Relaxed structures: Im-3m Mo(100) on Fm-3m CsH(100)

10 cells of Mo(100) on 5 of CsH(100), with [013] along [01-3]; the film is strained by +0.3% and +0.3% in the plane and −0.1% along its normal. The learned potential PET-MAD placed the film on the substrate, for up to three pairs of terminations. DFT then relaxed up to 6 Å on each side of the interface, with the rest of the substrate held and the rest of the film rigid, and the same atoms of each slab alone.

The interface (Cs30H30Mo80), relaxed in r2SCAN+rVV10:
140
Lattice="4.4652 8.9303 0 -8.9303 4.4652 0 0 0 43.2" pbc="T T F"
Cs -2.233 2.231 6.79
Cs -6.698 6.696 6.79
Cs -2.233 6.696 6.79
Cs 2.232 6.696 6.79
Cs -2.233 11.161 6.79
H -4.47 4.459 6.855
H -0.005 4.459 6.855
H -4.47 8.924 6.855
H -0.005 8.924 6.855
H 4.46 8.924 6.855
H -2.241 2.231 9.931
Cs -8.919 4.474 9.945
Cs -4.454 4.474 9.945
Cs 0.012 4.474 9.945
H -6.706 6.696 9.931
H -2.241 6.696 9.931
H 2.224 6.696 9.931
Cs -4.454 8.939 9.945
Cs 0.012 8.939 9.945
H -2.241 11.161 9.931
H 0 0 13.11
Cs -2.233 2.233 13.11
H -4.465 4.465 13.11
H 0 4.465 13.11
Cs -6.698 6.698 13.11
Cs -2.233 6.698 13.11
Cs 2.233 6.698 13.11
H -4.465 8.93 13.11
H 0 8.93 13.11
Cs -2.233 11.163 13.11
Cs 0 0 16.268
H -2.233 2.233 16.268
Cs -4.465 4.465 16.268
Cs 0 4.465 16.268
H -6.698 6.698 16.268
H -2.233 6.698 16.268
H 2.233 6.698 16.268
Cs -4.465 8.93 16.268
Cs 0 8.93 16.268
H -2.233 11.163 16.268
Cs -2.237 2.211 19.425
H -8.923 4.466 19.402
H -4.464 4.467 19.356
H -0.017 4.473 19.37
Cs -6.711 6.701 19.386
Cs -2.247 6.696 19.369
Cs 2.239 6.703 19.423
H -4.463 8.924 19.358
H -0.015 8.914 19.368
Cs -2.237 11.162 19.392
Cs -4.177 4.494 22.745
Cs -8.812 4.523 22.809
Cs -0.131 4.863 22.756
Cs -4.6 8.604 22.765
Cs -0.466 8.953 22.767
H -2.353 6.742 23.643
H -7.16 7.319 24.199
H -1.798 11.496 24.201
H -3.021 2.002 24.255
H 2.344 6.081 24.286
Mo 0.455 3.133 25.632
Mo -2.754 3.372 25.602
Mo -5.959 3.882 25.628
Mo 0.957 6.38 25.617
Mo -2.391 6.74 25.569
Mo -5.814 7.034 25.585
Mo 1.199 9.583 25.641
Mo -2.119 10.154 25.59
Mo -5.21 10.296 25.635
Mo 4.254 8.953 25.786
Mo -1.05 4.979 26.969
Mo -4.158 5.373 26.97
Mo -0.651 8.086 26.964
Mo -3.768 8.48 26.97
Mo -1.499 1.817 27.102
Mo 2.056 4.498 27.084
Mo -7.328 5.809 27.1
Mo 2.504 7.641 27.102
Mo -0.171 11.195 27.086
Mo -3.332 11.655 27.106
Mo -2.409 6.732 28.638
Mo -5.502 7.167 28.644
Mo -1.976 9.826 28.645
Mo 0.274 3.179 28.68
Mo -2.845 3.639 28.654
Mo -5.962 4.05 28.68
Mo 0.686 6.295 28.656
Mo 4.284 8.966 28.74
Mo 1.139 9.414 28.686
Mo -5.095 10.283 28.682
Mo -1.52 1.826 30.197
Mo 2.054 4.497 30.188
Mo -1.072 4.961 30.166
Mo -4.182 5.393 30.167
Mo -7.316 5.839 30.197
Mo 2.494 7.622 30.197
Mo -0.639 8.07 30.165
Mo -3.749 8.502 30.166
Mo -0.177 11.198 30.189
Mo -3.301 11.635 30.197
Mo 0.268 3.16 31.79
Mo -2.857 3.606 31.79
Mo -5.983 4.053 31.79
Mo 0.715 6.285 31.79
Mo -2.411 6.732 31.79
Mo -5.537 7.178 31.79
Mo 4.287 8.964 31.79
Mo 1.161 9.411 31.79
Mo -1.965 9.857 31.79
Mo -5.09 10.304 31.79
Mo -1.516 1.821 33.319
Mo 2.056 4.5 33.319
Mo -1.07 4.947 33.319
Mo -4.195 5.393 33.319
Mo -7.321 5.84 33.319
Mo 2.503 7.626 33.319
Mo -0.623 8.072 33.319
Mo -3.749 8.519 33.319
Mo -0.177 11.198 33.319
Mo -3.302 11.645 33.319
Mo 0.27 3.159 34.977
Mo -2.855 3.606 34.977
Mo -5.981 4.053 34.977
Mo 0.717 6.285 34.977
Mo -2.409 6.732 34.977
Mo -5.534 7.178 34.977
Mo 4.289 8.964 34.977
Mo 1.164 9.411 34.977
Mo -1.962 9.857 34.977
Mo -5.088 10.304 34.977
Mo -1.508 1.825 36.323
Mo 2.064 4.504 36.323
Mo -1.061 4.95 36.323
Mo -4.187 5.397 36.323
Mo -7.312 5.843 36.323
Mo 2.511 7.629 36.323
Mo -0.615 8.076 36.323
Mo -3.74 8.522 36.323
Mo -0.168 11.201 36.323
Mo -3.294 11.648 36.323

The strained slab of Im-3m Mo(100) alone (Mo80), relaxed in r2SCAN+rVV10:
80
Lattice="4.4652 8.9303 0 -8.9303 4.4652 0 0 0 24" pbc="T T F"
Mo 0.407 3.293 6.682
Mo -3.054 3.481 6.679
Mo -5.841 4.198 6.677
Mo 0.531 6.175 6.687
Mo -2.279 6.851 6.687
Mo -5.747 7.059 6.676
Mo 4.093 8.833 6.678
Mo 1.302 9.549 6.679
Mo -2.158 9.734 6.682
Mo -4.934 10.434 6.677
Mo -1.534 1.835 8.083
Mo 2.035 4.515 8.085
Mo -1.105 4.946 8.084
Mo -4.212 5.411 8.083
Mo -7.361 5.837 8.085
Mo 2.463 7.619 8.082
Mo -0.644 8.084 8.083
Mo -3.784 8.515 8.085
Mo -0.216 11.194 8.083
Mo -3.319 11.658 8.085
Mo 0.243 3.169 9.711
Mo -2.885 3.609 9.708
Mo -6.007 4.062 9.708
Mo 0.686 6.29 9.713
Mo -2.435 6.74 9.713
Mo -5.565 7.182 9.708
Mo 4.257 8.967 9.708
Mo 1.136 9.42 9.708
Mo -1.992 9.86 9.71
Mo -5.115 10.312 9.708
Mo -1.547 1.824 11.222
Mo 2.026 4.504 11.222
Mo -1.097 4.953 11.223
Mo -4.226 5.397 11.222
Mo -7.349 5.847 11.222
Mo 2.475 7.633 11.221
Mo -0.654 8.076 11.223
Mo -3.776 8.526 11.222
Mo -0.204 11.205 11.222
Mo -3.333 11.648 11.222
Mo 0.241 3.166 12.829
Mo -2.885 3.613 12.829
Mo -6.011 4.059 12.829
Mo 0.687 6.292 12.829
Mo -2.438 6.738 12.829
Mo -5.564 7.185 12.829
Mo 4.259 8.971 12.829
Mo 1.134 9.417 12.829
Mo -1.992 9.864 12.829
Mo -5.118 10.31 12.829
Mo -1.544 1.828 14.358
Mo 2.029 4.507 14.358
Mo -1.097 4.953 14.358
Mo -4.223 5.4 14.358
Mo -7.348 5.846 14.358
Mo 2.475 7.632 14.358
Mo -0.651 8.079 14.358
Mo -3.776 8.525 14.358
Mo -0.204 11.204 14.358
Mo -3.33 11.651 14.358
Mo 0.243 3.166 16.015
Mo -2.883 3.612 16.015
Mo -6.008 4.059 16.015
Mo 0.69 6.292 16.015
Mo -2.436 6.738 16.015
Mo -5.562 7.184 16.015
Mo 4.262 8.971 16.015
Mo 1.136 9.417 16.015
Mo -1.99 9.864 16.015
Mo -5.115 10.31 16.015
Mo -1.535 1.831 17.362
Mo 2.037 4.51 17.362
Mo -1.089 4.957 17.362
Mo -4.214 5.403 17.362
Mo -7.34 5.85 17.362
Mo 2.483 7.636 17.362
Mo -0.642 8.082 17.362
Mo -3.768 8.529 17.362
Mo -0.196 11.208 17.362
Mo -3.321 11.654 17.362
